Relaxed structures from a DFT study of Ge on As's site at the antiphase boundary on (110) in GaAs (F-43m); after sliding sideways from the ideal structure

They can include metastable forms, forms that only their symmetry keeps from distorting, and reference structures, such as a clean host or a free molecule. Many lattices were held, and may come from another functional. Learned potentials proposed many of the starting structures, and made any amorphous part.

A periodic cell with the fault and a point defect at one site (107 As, 108 Ga and 1 Ge atoms, charge -1), relaxed in r2SCAN:
216
Lattice="0 11.3437 0 -12.0318 0 0 0 0 36.1827" pbc="T T T"
Ga -10.027 2.988 0.973
Ga -6.02 2.994 0.976
Ga -2.003 2.994 0.976
As -8.023 4.414 0.955
As -4.011 4.408 0.952
As 0.001 4.414 0.955
Ga -10.027 8.669 0.972
Ga -6.015 8.674 0.969
Ga -2.008 8.674 0.969
As -8.022 10.089 0.954
As -4.011 10.093 0.953
As 0 10.088 0.954
Ga -12.02 0.159 2.966
Ga -8.034 0.159 2.965
Ga -4.011 0.164 2.963
As -10.027 1.592 2.984
As -6.021 1.575 2.984
As -2.001 1.575 2.984
Ga -8.016 5.836 2.959
Ga -4.011 5.827 2.954
Ga -0.006 5.835 2.96
As -10.027 7.249 2.977
As -6.01 7.25 2.971
As -2.012 7.249 2.971
As -12.024 4.429 4.944
As -8.03 4.429 4.943
Ga -10.027 2.983 5.046
Ga -6.026 3.02 4.993
Ga -1.996 3.02 4.993
As -4.011 4.421 4.952
Ga -10.027 8.695 4.982
Ga -6.019 8.687 4.977
Ga -2.003 8.687 4.977
As -8.013 10.093 4.96
As -4.011 10.096 4.958
As -0.008 10.093 4.96
Ge -10.027 1.483 6.948
As -6.019 1.479 6.945
As -2.002 1.48 6.945
As -10.027 7.162 6.943
As -6.017 7.159 6.945
As -2.004 7.158 6.945
Ga -11.987 0.075 7.044
Ga -8.067 0.075 7.044
Ga -8.024 5.699 7.05
Ga -4.011 5.708 7.049
Ga -4.011 0.053 7.053
Ga -12.03 5.699 7.05
Ga -12.006 4.199 8.95
Ga -8.048 4.199 8.95
Ga -4.011 4.198 8.937
Ga -8.004 9.883 8.904
Ga -4.011 9.873 8.932
Ga -0.018 9.882 8.904
As -10.027 2.748 9.046
As -6.023 2.754 9.04
As -1.999 2.754 9.04
As -10.027 8.434 9.04
As -6.011 8.415 9.053
As -2.011 8.415 9.053
Ga -6.023 1.227 11
Ga -1.999 1.227 10.999
Ga -10.027 1.258 10.999
As -8.017 5.499 11.041
As -4.011 5.481 11.043
As -0.004 5.499 11.041
Ga -10.027 6.908 10.999
Ga -6.01 6.897 11.014
Ga -2.012 6.897 11.014
As -12.024 11.164 11.023
As -8.029 11.164 11.023
As -4.011 11.165 11.033
As -10.027 2.669 13.025
As -6.02 2.667 13.011
As -2.002 2.667 13.011
Ga -12.029 4.09 13.034
Ga -8.025 4.09 13.035
Ga -4.011 4.079 13.038
As -10.027 8.347 13.01
As -6.016 8.348 13.014
As -2.006 8.348 13.014
Ga -8.023 9.769 13.024
Ga -4.011 9.766 13.034
Ga 0.001 9.769 13.024
Ga -10.027 1.257 15.029
Ga -6.019 1.254 15.022
Ga -2.003 1.254 15.021
As -8.021 5.51 15.039
As -4.011 5.508 15.037
As -0.001 5.51 15.039
Ga -10.027 6.929 15.018
Ga -6.016 6.928 15.021
Ga -2.006 6.928 15.021
As -8.023 11.179 15.038
As -4.011 11.183 15.039
As 0.001 11.179 15.038
As -10.027 2.674 17.045
As -6.017 2.674 17.039
As -2.005 2.674 17.039
Ga -8.022 4.094 17.036
Ga -4.011 4.093 17.034
Ga 0 4.094 17.036
As -10.027 8.344 17.039
As -6.016 8.345 17.04
As -2.006 8.345 17.04
Ga -8.022 9.764 17.034
Ga -4.011 9.765 17.035
Ga 0 9.764 17.034
Ga -6.017 1.258 19.048
Ga -2.005 1.258 19.048
As -8.021 5.511 19.041
As -4.011 5.51 19.04
As -0.001 5.511 19.041
Ga -10.027 6.93 19.048
Ga -6.016 6.93 19.049
Ga -2.006 6.93 19.049
As -8.022 11.182 19.039
As -4.011 11.183 19.039
As 0 11.182 19.039
Ga -10.027 1.258 19.051
Ga -8.021 4.096 21.038
Ga -4.011 4.095 21.037
Ga 0 4.096 21.038
Ga -8.021 9.767 21.037
Ga -4.011 9.768 21.037
Ga 0 9.767 21.037
As -10.027 2.677 21.068
As -6.016 2.676 21.066
As -2.006 2.676 21.066
As -10.027 8.349 21.065
As -6.016 8.349 21.066
As -2.006 8.349 21.066
As -8.021 5.498 23.043
As -4.011 5.498 23.043
As 0 5.498 23.043
As -8.021 11.169 23.043
As -4.011 11.17 23.043
As 0 11.169 23.043
Ga -10.027 1.238 23.067
Ga -6.016 1.238 23.066
Ga -2.006 1.238 23.066
Ga -10.027 6.91 23.066
Ga -6.016 6.91 23.066
Ga -2.006 6.91 23.066
As -10.027 2.758 25.035
As -6.016 2.759 25.035
As -2.005 2.759 25.035
As -10.027 8.43 25.035
As -6.016 8.43 25.035
As -2.006 8.43 25.035
Ga -8.022 4.216 25.142
Ga -4.011 4.216 25.142
Ga 0 4.216 25.142
Ga -8.021 9.888 25.142
Ga -4.011 9.888 25.142
Ga 0 9.888 25.142
Ga -8.022 0.043 27.035
Ga -4.011 0.043 27.035
Ga 0 0.043 27.035
Ga -8.022 5.715 27.035
Ga -4.011 5.715 27.035
Ga -0.001 5.715 27.035
As -10.027 1.5 27.139
As -6.016 1.5 27.14
As -2.006 1.5 27.14
As -10.027 7.172 27.14
As -6.016 7.172 27.14
As -2.006 7.172 27.14
Ga -10.027 3.02 29.109
Ga -6.016 3.02 29.111
Ga -2.006 3.02 29.111
As -8.022 4.433 29.133
As -4.011 4.432 29.133
As 0 4.433 29.133
Ga -10.027 8.692 29.111
Ga -6.016 8.692 29.11
Ga -2.006 8.692 29.11
As -8.021 10.104 29.133
As -4.011 10.105 29.133
As -0.001 10.104 29.133
Ga -8.022 0.162 31.14
Ga -4.011 0.162 31.141
Ga -0.001 0.161 31.14
As -10.027 1.581 31.107
As -6.017 1.581 31.11
As -2.006 1.581 31.11
Ga -8.022 5.834 31.14
Ga -4.011 5.834 31.14
Ga -0.001 5.834 31.14
As -10.027 7.253 31.109
As -6.016 7.253 31.109
As -2.006 7.253 31.109
Ga -10.027 2.997 33.126
Ga -6.018 2.998 33.13
Ga -2.005 2.998 33.13
As -8.022 4.417 33.135
As -4.012 4.416 33.136
As -0.001 4.417 33.135
Ga -10.027 8.668 33.129
Ga -6.016 8.669 33.129
Ga -2.006 8.669 33.129
As -8.022 10.087 33.135
As -4.011 10.089 33.136
As -0.001 10.087 33.135
Ga -8.024 0.16 35.141
Ga -4.011 0.165 35.141
Ga 0.001 0.16 35.142
As -10.027 1.581 35.131
As -6.019 1.581 35.136
As -2.004 1.581 35.136
Ga -8.022 5.831 35.144
Ga -4.011 5.832 35.143
Ga -0.001 5.831 35.144
As -10.027 7.251 35.136
As -6.016 7.252 35.136
As -2.006 7.252 35.136

A periodic cell with the fault and a point defect at one site (107 As, 108 Ga and 1 Ge atoms, charge -1), relaxed in r2SCAN:
216
Lattice="0 11.3437 0 -12.0318 0 0 0 0 36.1827" pbc="T T T"
As 0 4.43 0.948
As -8.015 10.089 0.944
As -4.018 10.09 0.944
Ga -10.037 3 0.979
Ga -6.016 3.006 0.975
Ga -1.995 3 0.979
As -8.026 4.418 0.96
As -4.006 4.418 0.96
Ga -10.021 8.677 0.97
Ga -6.016 8.667 0.966
Ga -2.012 8.677 0.97
As 0 10.089 0.953
Ga -8.024 0.163 2.946
Ga -4.009 0.163 2.946
Ga -0.001 0.173 2.952
As -10.018 1.576 2.985
As -6.017 1.578 2.979
As -2.015 1.576 2.985
Ga -8.032 5.841 2.966
Ga -4.002 5.841 2.966
Ga -0.001 5.804 2.997
As -6.016 7.249 2.977
As -10.036 7.257 2.966
As -1.998 7.258 2.965
Ga -6.017 3.038 4.975
Ga -10.08 3.053 4.98
Ga -1.955 3.054 4.981
As -8.027 4.415 4.95
As -4.007 4.415 4.95
Ge -0.002 4.439 4.96
Ga -10.028 8.683 4.978
Ga -6.017 8.693 4.978
Ga -2.006 8.683 4.978
As -8.023 10.101 4.952
As -4.011 10.101 4.952
As -0.001 10.1 4.951
As -10.016 1.489 6.937
As -6.017 1.497 6.939
As -2.018 1.489 6.937
As -6.017 7.16 6.943
Ga -0.001 0.05 7.046
Ga -8.033 5.715 7.034
Ga -4.001 5.715 7.034
Ga -0.001 5.699 7.003
As -10.039 7.17 6.958
As -1.995 7.17 6.958
Ga -8.021 0.038 7.053
Ga -4.014 0.039 7.054
Ga -8.029 4.208 8.927
Ga -4.005 4.208 8.927
Ga -0.001 4.239 8.923
Ga -8.013 9.88 8.942
Ga -4.021 9.881 8.942
Ga -0.001 9.884 8.933
As -10.035 2.754 9.039
As -6.017 2.759 9.042
As -1.999 2.755 9.039
As -10.02 8.438 9.054
As -6.017 8.416 9.051
As -2.014 8.438 9.054
Ga -10.028 1.239 11.002
Ga -6.017 1.24 11.008
Ga -2.006 1.239 11.002
As -8.026 5.49 11.036
As -4.008 5.49 11.036
As -0.001 5.492 11.047
Ga -10.03 6.907 11.007
Ga -6.017 6.895 11.009
Ga -2.004 6.907 11.007
As -8.02 11.171 11.041
As -4.014 11.171 11.041
As -0.001 11.17 11.037
As -10.029 2.673 13.016
As -6.017 2.677 13.017
As -2.005 2.673 13.016
Ga -8.025 4.092 13.036
Ga -4.009 4.092 13.036
Ga -0.001 4.095 13.044
As -10.027 8.346 13.016
As -6.017 8.343 13.013
As -2.007 8.346 13.016
Ga -8.021 9.764 13.036
Ga -4.012 9.764 13.036
Ga -0.001 9.765 13.034
Ga -10.027 1.256 15.024
Ga -6.016 1.257 15.024
Ga -2.006 1.256 15.024
As -8.022 5.51 15.041
As -4.01 5.51 15.041
As 0 5.511 15.048
Ga -10.027 6.929 15.026
Ga -6.016 6.928 15.024
Ga -2.006 6.929 15.026
As -8.021 11.181 15.041
As -4.012 11.181 15.042
As -0.001 11.18 15.041
As -10.027 2.672 17.042
As -6.016 2.673 17.041
As -2.006 2.672 17.042
Ga -8.022 4.093 17.037
Ga -4.011 4.093 17.037
Ga 0 4.093 17.041
As -10.026 8.345 17.043
As -6.016 8.344 17.041
As -2.006 8.345 17.043
Ga -8.021 9.764 17.038
Ga -4.011 9.764 17.038
Ga 0 9.764 17.038
As -8.021 5.508 19.042
As -4.011 5.508 19.042
As 0 5.509 19.044
As -8.021 11.181 19.042
As -4.011 11.181 19.042
As 0 11.181 19.042
Ga -10.026 1.256 19.051
Ga -6.016 1.256 19.05
Ga -2.006 1.256 19.051
Ga -10.027 6.928 19.051
Ga -6.016 6.927 19.05
Ga -2.006 6.928 19.051
Ga -8.022 4.092 21.039
Ga -4.011 4.092 21.039
Ga 0 4.092 21.04
Ga -8.021 9.764 21.039
Ga -4.011 9.764 21.039
Ga 0 9.764 21.039
As -10.027 2.673 21.068
As -6.016 2.673 21.068
As -2.006 2.673 21.068
As -10.027 8.345 21.068
As -6.016 8.344 21.067
As -2.006 8.345 21.068
As -8.022 5.493 23.044
As -4.011 5.493 23.044
As 0 5.494 23.044
As -8.021 11.165 23.044
As -4.011 11.165 23.044
As 0 11.165 23.044
Ga -10.026 1.234 23.068
Ga -6.016 1.234 23.068
Ga -2.006 1.234 23.068
Ga -10.027 6.906 23.068
Ga -6.016 6.905 23.068
Ga -2.006 6.906 23.068
As -10.027 2.753 25.036
As -6.016 2.754 25.036
As -2.006 2.753 25.035
As -10.027 8.426 25.035
As -6.016 8.425 25.036
As -2.006 8.426 25.035
Ga -8.022 4.211 25.144
Ga -4.011 4.211 25.144
Ga 0 4.211 25.143
Ga -8.021 9.883 25.144
Ga -4.011 9.883 25.144
Ga 0 9.883 25.144
Ga -8.021 0.039 27.036
Ga -4.011 0.038 27.037
Ga 0 0.038 27.037
Ga -8.022 5.71 27.037
Ga -4.011 5.71 27.037
Ga 0 5.71 27.034
As -10.026 1.495 27.14
As -6.016 1.496 27.141
As -2.006 1.495 27.14
As -10.027 7.168 27.14
As -6.016 7.167 27.141
As -2.005 7.168 27.14
Ga -10.026 3.016 29.112
Ga -6.016 3.017 29.112
Ga -2.005 3.016 29.112
As -8.021 4.429 29.135
As -4.01 4.429 29.135
As 0 4.428 29.13
Ga -10.026 8.689 29.111
Ga -6.016 8.688 29.112
Ga -2.006 8.689 29.111
As -8.021 10.101 29.133
As -4.011 10.101 29.133
As 0 10.101 29.134
Ga -8.021 0.16 31.14
Ga -4.011 0.16 31.14
Ga 0 0.159 31.141
As -10.026 1.577 31.109
As -6.016 1.58 31.11
As -2.006 1.577 31.109
Ga -8.022 5.833 31.142
Ga -4.01 5.833 31.142
Ga 0 5.832 31.135
As -10.027 7.252 31.109
As -6.016 7.25 31.11
As -2.005 7.252 31.109
Ga -10.028 2.997 33.129
Ga -6.016 3.002 33.128
Ga -2.004 2.996 33.129
As -8.023 4.417 33.137
As -4.008 4.417 33.137
As 0 4.416 33.126
Ga -10.026 8.669 33.131
Ga -6.016 8.668 33.131
Ga -2.006 8.669 33.13
As -8.02 10.089 33.136
As -4.012 10.089 33.136
As 0 10.088 33.138
Ga -8.019 0.169 35.139
Ga -4.013 0.169 35.138
Ga 0 0.164 35.143
As -10.027 1.584 35.138
As -6.016 1.59 35.135
As -2.005 1.584 35.138
Ga -8.025 5.832 35.145
Ga -4.007 5.832 35.146
Ga 0 5.827 35.135
As -6.016 7.247 35.135
As -10.029 7.253 35.136
As -2.004 7.253 35.136

A periodic cell with the fault and a point defect at one site (107 As, 108 Ga and 1 Ge atoms, charge -1), relaxed in r2SCAN:
216
Lattice="0 11.3437 0 -12.0318 0 0 0 0 36.1827" pbc="T T T"
As -12.024 4.425 0.942
As -8.03 4.425 0.942
Ga -10.027 2.974 1.018
Ga -6.027 3.008 0.979
Ga -1.996 3.008 0.979
As -4.011 4.416 0.952
Ga -10.027 8.685 0.965
Ga -6.016 8.675 0.958
Ga -2.006 8.675 0.957
As -8.011 10.086 0.96
As -4.011 10.093 0.955
As -0.011 10.086 0.96
Ga -8.02 5.834 2.948
Ga -4.011 5.84 2.949
Ga -0.003 5.834 2.948
Ga -11.985 0.196 2.951
Ga -8.069 0.195 2.951
Ga -4.011 0.184 2.951
Ge -10.027 1.575 2.978
As -6.022 1.569 2.976
As -2.001 1.569 2.976
As -10.027 7.254 2.975
As -6.015 7.256 2.974
As -2.007 7.256 2.973
Ga -10.027 2.997 4.919
As -4.012 4.428 4.949
As -8.01 10.095 4.943
As -4.011 10.101 4.947
As -0.013 10.096 4.943
Ga -6.026 3.027 4.961
Ga -1.996 3.027 4.961
As -12.026 4.44 4.959
As -8.029 4.44 4.959
Ga -10.028 8.703 4.973
Ga -6.017 8.689 4.981
Ga -2.006 8.689 4.981
As -10.027 1.522 6.937
As -6.022 1.496 6.934
As -2.001 1.496 6.934
As -10.028 7.17 6.943
Ga -12.018 0.045 7.031
Ga -8.037 0.045 7.031
Ga -4.011 0.047 7.037
Ga -8.019 5.717 7.044
Ga -4.012 5.705 7.047
Ga -0.004 5.717 7.044
As -6.011 7.165 6.952
As -2.012 7.165 6.952
Ga -12.027 4.209 8.933
Ga -8.028 4.209 8.933
Ga -4.012 4.201 8.934
Ga -8.024 9.89 8.928
Ga -4.012 9.891 8.933
Ga 0 9.89 8.928
As -6.021 2.751 9.042
As -2.002 2.751 9.042
As -10.028 8.43 9.046
As -6.015 8.434 9.049
As -2.008 8.434 9.049
As -10.027 2.748 9.058
Ga -10.027 1.235 11.016
Ga -6.019 1.233 11.006
Ga -2.004 1.233 11.006
As -8.021 5.494 11.038
As -4.012 5.492 11.035
As -0.002 5.494 11.038
Ga -10.027 6.906 11.006
Ga -6.016 6.907 11.007
Ga -2.007 6.907 11.007
As -8.023 11.164 11.04
As -4.011 11.168 11.04
As 0 11.164 11.04
As -10.027 2.673 13.022
As -6.017 2.672 13.014
As -2.006 2.672 13.014
Ga -8.022 4.092 13.037
Ga -4.011 4.091 13.036
Ga -0.001 4.092 13.038
As -10.027 8.342 13.016
As -6.016 8.343 13.017
As -2.007 8.343 13.017
Ga -8.022 9.761 13.037
Ga -4.011 9.763 13.037
Ga -0.001 9.761 13.037
Ga -10.027 1.254 15.029
Ga -6.017 1.254 15.025
Ga -2.006 1.254 15.024
As -8.021 5.507 15.043
As -4.011 5.506 15.041
As -0.001 5.507 15.043
Ga -10.027 6.925 15.026
Ga -6.016 6.925 15.026
Ga -2.007 6.925 15.026
As -8.022 11.178 15.042
As -4.011 11.179 15.041
As 0 11.178 15.042
As -10.027 2.669 17.044
As -6.016 2.669 17.042
As -2.006 2.669 17.042
Ga -8.022 4.089 17.039
Ga -4.011 4.089 17.039
Ga -0.001 4.089 17.039
As -10.027 8.341 17.042
As -6.016 8.341 17.042
As -2.006 8.341 17.042
Ga -8.021 9.761 17.039
Ga -4.011 9.762 17.039
Ga -0.001 9.761 17.039
As -8.021 5.506 19.042
As -4.011 5.505 19.042
As 0 5.505 19.042
As -8.021 11.177 19.042
As -4.011 11.177 19.042
As 0 11.177 19.042
Ga -10.027 1.253 19.053
Ga -6.016 1.252 19.052
Ga -2.005 1.253 19.052
Ga -10.027 6.924 19.052
Ga -6.016 6.924 19.052
Ga -2.006 6.924 19.052
Ga -8.021 4.089 21.041
Ga -4.011 4.089 21.041
Ga 0 4.089 21.041
Ga -8.021 9.761 21.041
Ga -4.011 9.761 21.041
Ga 0 9.761 21.041
As -10.026 2.67 21.068
As -6.016 2.67 21.068
As -2.005 2.67 21.068
As -10.027 8.342 21.068
As -6.016 8.342 21.068
As -2.006 8.342 21.068
As -8.021 5.491 23.045
As -4.011 5.491 23.045
As 0 5.491 23.045
As -8.021 11.163 23.044
As -4.01 11.163 23.045
As 0 11.163 23.044
Ga -10.026 1.232 23.069
Ga -6.016 1.232 23.07
Ga -2.005 1.232 23.07
Ga -10.026 6.904 23.07
Ga -6.016 6.903 23.07
Ga -2.005 6.903 23.07
As -10.026 2.752 25.034
As -6.016 2.752 25.036
As -2.005 2.752 25.037
As -10.026 8.424 25.036
As -6.015 8.424 25.036
As -2.005 8.424 25.036
Ga -8.021 4.209 25.145
Ga -4.01 4.209 25.146
Ga 0 4.209 25.146
Ga -8.021 9.882 25.146
Ga -4.01 9.882 25.146
Ga 0 9.882 25.146
Ga -8.021 0.038 27.039
Ga -4.01 0.038 27.039
Ga 0 0.038 27.039
Ga -8.021 5.71 27.038
Ga -4.01 5.709 27.038
Ga 0 5.71 27.038
As -10.026 1.496 27.139
As -6.016 1.495 27.142
As -2.005 1.495 27.142
As -10.026 7.167 27.141
As -6.015 7.167 27.141
As -2.005 7.167 27.141
Ga -10.026 3.017 29.109
Ga -6.017 3.018 29.114
Ga -2.004 3.018 29.114
As -8.021 4.431 29.135
As -4.01 4.429 29.135
As 0 4.431 29.135
Ga -10.026 8.687 29.114
Ga -6.015 8.688 29.112
Ga -2.006 8.688 29.113
As -8.021 10.1 29.135
As -4.01 10.102 29.135
As 0 10.1 29.135
Ga -12.03 0.16 31.142
Ga -8.023 0.16 31.142
Ga -4.011 0.166 31.141
As -10.026 1.58 31.103
As -6.018 1.58 31.111
As -2.003 1.58 31.111
Ga -8.02 5.833 31.144
Ga -4.011 5.832 31.144
Ga 0 5.833 31.144
As -10.026 7.251 31.112
As -6.015 7.252 31.11
As -2.006 7.252 31.111
Ga -10.026 2.992 33.127
Ga -6.02 2.997 33.134
Ga -2.001 2.997 33.134
As -12.03 4.417 33.138
As -8.023 4.418 33.138
As -4.011 4.41 33.134
Ga -10.027 8.673 33.132
Ga -6.014 8.678 33.127
Ga -2.008 8.678 33.126
As -8.022 10.092 33.139
As -4.011 10.098 33.136
As 0 10.092 33.139
Ga -4.011 0.173 35.145
As -10.027 1.598 35.136
As -6.021 1.584 35.143
As -2 1.584 35.143
Ga -8.015 5.843 35.141
Ga -4.011 5.832 35.136
Ga -0.007 5.843 35.141
As -10.027 7.256 35.136
As -6.008 7.256 35.126
As -2.014 7.256 35.126
Ga -12.021 0.165 35.15
Ga -8.032 0.165 35.15

A periodic cell with the fault and a point defect at one site (107 As, 108 Ga and 1 Ge atoms, charge -1), relaxed in r2SCAN:
216
Lattice="0 11.3437 0 -12.0318 0 0 0 0 36.1827" pbc="T T T"
Ge -0.001 4.418 0.949
Ga -10.077 3.036 0.963
Ga -6.016 3.023 0.962
Ga -1.956 3.036 0.963
As -8.027 4.407 0.951
As -4.006 4.406 0.951
Ga -10.027 8.67 0.963
Ga -6.016 8.678 0.963
Ga -2.006 8.67 0.963
As -8.022 10.092 0.951
As -4.011 10.093 0.951
As 0 10.093 0.951
Ga 0 0.175 2.948
Ga -8.031 5.843 2.934
Ga -4.001 5.843 2.934
Ga 0 5.807 2.896
Ga -8.022 0.164 2.954
Ga -4.01 0.164 2.955
As -10.016 1.576 2.969
As -6.016 1.582 2.971
As -2.016 1.577 2.969
As -6.016 7.249 2.974
As -10.036 7.258 2.985
As -1.996 7.258 2.985
As -8.026 4.431 4.942
As -4.006 4.431 4.942
As 0 10.102 4.949
Ga -10.038 3.021 4.96
Ga -6.016 3.026 4.965
Ga -1.993 3.022 4.961
As 0 4.448 4.952
Ga -10.021 8.697 4.968
Ga -6.016 8.683 4.974
Ga -2.012 8.697 4.968
As -8.013 10.1 4.959
As -4.019 10.101 4.959
As -10.027 1.499 6.939
As -6.016 1.503 6.942
As -2.005 1.499 6.939
As -10.029 7.168 6.941
As -6.016 7.158 6.944
As -2.003 7.168 6.941
Ga -8.02 0.046 7.045
Ga -4.012 0.046 7.046
Ga 0 0.042 7.04
Ga -8.026 5.708 7.038
Ga -4.005 5.708 7.038
Ga 0 5.707 7.05
Ga -8.024 4.21 8.933
Ga -4.007 4.21 8.933
Ga 0 4.212 8.942
Ga -8.021 9.883 8.934
Ga -4.011 9.883 8.934
Ga 0 9.883 8.932
As -10.028 2.751 9.048
As -6.016 2.757 9.048
As -2.004 2.751 9.048
As -10.026 8.426 9.046
As -6.016 8.423 9.044
As -2.006 8.426 9.046
Ga -10.026 1.231 11.009
Ga -6.016 1.233 11.008
Ga -2.005 1.231 11.009
As -8.022 5.492 11.038
As -4.01 5.492 11.038
As 0 5.492 11.045
Ga -10.027 6.905 11.009
Ga -6.016 6.904 11.008
Ga -2.005 6.905 11.009
As -8.02 11.163 11.04
As -4.011 11.163 11.04
As 0 11.162 11.039
As -10.026 2.67 13.016
As -6.016 2.671 13.016
As -2.005 2.67 13.016
Ga -8.021 4.09 13.038
Ga -4.01 4.09 13.038
Ga 0 4.089 13.043
As -10.026 8.343 13.017
As -6.016 8.341 13.016
As -2.006 8.342 13.017
Ga -8.021 9.761 13.04
Ga -4.011 9.761 13.04
Ga 0 9.761 13.039
Ga -10.026 1.253 15.028
Ga -6.016 1.254 15.027
Ga -2.005 1.253 15.028
As -8.021 5.506 15.042
As -4.01 5.506 15.042
As 0 5.506 15.045
Ga -10.026 6.925 15.028
Ga -6.016 6.924 15.027
Ga -2.005 6.925 15.028
As -8.021 11.178 15.042
As -4.011 11.178 15.042
As 0 11.178 15.042
As -10.026 2.669 17.042
As -6.016 2.67 17.042
As -2.005 2.669 17.042
Ga -8.021 4.089 17.041
Ga -4.01 4.09 17.041
Ga 0 4.089 17.042
As -10.026 8.342 17.042
As -6.016 8.341 17.042
As -2.005 8.342 17.042
Ga -8.021 9.761 17.041
Ga -4.011 9.761 17.041
Ga 0 9.761 17.041
As -8.021 5.506 19.042
As -4.01 5.506 19.042
As 0 5.507 19.042
As -8.021 11.178 19.042
As -4.011 11.178 19.042
As 0 11.178 19.042
Ga -10.026 1.253 19.054
Ga -6.016 1.254 19.054
Ga -2.005 1.253 19.054
Ga -10.026 6.925 19.054
Ga -6.016 6.925 19.054
Ga -2.005 6.926 19.054
Ga -8.021 4.09 21.043
Ga -4.01 4.09 21.043
Ga 0 4.09 21.041
Ga -8.021 9.762 21.043
Ga -4.011 9.762 21.043
Ga 0 9.762 21.043
As -10.026 2.671 21.068
As -6.016 2.672 21.068
As -2.005 2.671 21.068
As -10.026 8.343 21.068
As -6.016 8.343 21.068
As -2.005 8.343 21.068
As -8.021 5.492 23.045
As -4.01 5.492 23.045
As 0 5.492 23.042
As -8.021 11.165 23.045
As -4.011 11.164 23.045
As 0 11.164 23.045
Ga -10.026 1.233 23.072
Ga -6.016 1.234 23.072
Ga -2.005 1.233 23.072
Ga -10.026 6.905 23.071
Ga -6.016 6.904 23.072
Ga -2.005 6.905 23.071
As -10.026 2.753 25.036
As -6.016 2.754 25.037
As -2.005 2.753 25.037
As -10.026 8.426 25.035
As -6.016 8.425 25.037
As -2.006 8.426 25.036
Ga -8.021 4.211 25.148
Ga -4.01 4.211 25.148
Ga 0 4.211 25.144
Ga -8.02 9.883 25.147
Ga -4.011 9.883 25.147
Ga 0 9.883 25.147
Ga -8.02 0.039 27.039
Ga -4.011 0.039 27.039
Ga 0 0.037 27.041
Ga -8.022 5.712 27.04
Ga -4.009 5.712 27.041
Ga 0 5.712 27.034
As -10.026 1.495 27.141
As -6.016 1.497 27.142
As -2.005 1.495 27.141
As -10.027 7.17 27.141
As -6.016 7.168 27.142
As -2.005 7.17 27.141
Ga -10.028 3.017 29.114
Ga -6.016 3.023 29.114
Ga -2.004 3.017 29.114
As -8.023 4.431 29.135
As -4.008 4.431 29.135
As 0 4.43 29.125
Ga -10.026 8.69 29.117
Ga -6.016 8.689 29.116
Ga -2.006 8.69 29.117
As -8.02 10.103 29.135
As -4.012 10.103 29.135
As 0 10.102 29.137
Ga -8.019 0.169 31.14
Ga -4.013 0.169 31.14
Ga 0 0.165 31.145
As -10.027 1.583 31.112
As -6.016 1.589 31.111
As -2.005 1.583 31.112
Ga -8.025 5.832 31.147
Ga -4.007 5.832 31.147
Ga 0 5.827 31.136
As -6.016 7.245 31.109
As -10.028 7.252 31.111
As -2.003 7.252 31.111
Ga -10.037 3.001 33.138
Ga -6.016 3.008 33.135
Ga -1.995 3.001 33.138
As -8.026 4.419 33.143
As -4.006 4.419 33.143
As 0 4.432 33.132
Ga -10.021 8.679 33.13
Ga -6.016 8.667 33.125
Ga -2.011 8.679 33.13
As -8.013 10.09 33.127
As -4.019 10.091 33.127
As 0 10.091 33.137
Ga -8.022 0.166 35.13
Ga -4.01 0.166 35.13
Ga 0 0.177 35.136
As -10.016 1.579 35.142
As -6.016 1.585 35.138
As -2.016 1.579 35.142
Ga -8.031 5.844 35.15
Ga -4.001 5.844 35.15
As -10.036 7.262 35.124
As -6.016 7.253 35.135
As -1.997 7.262 35.124
Ga 0 5.808 35.183
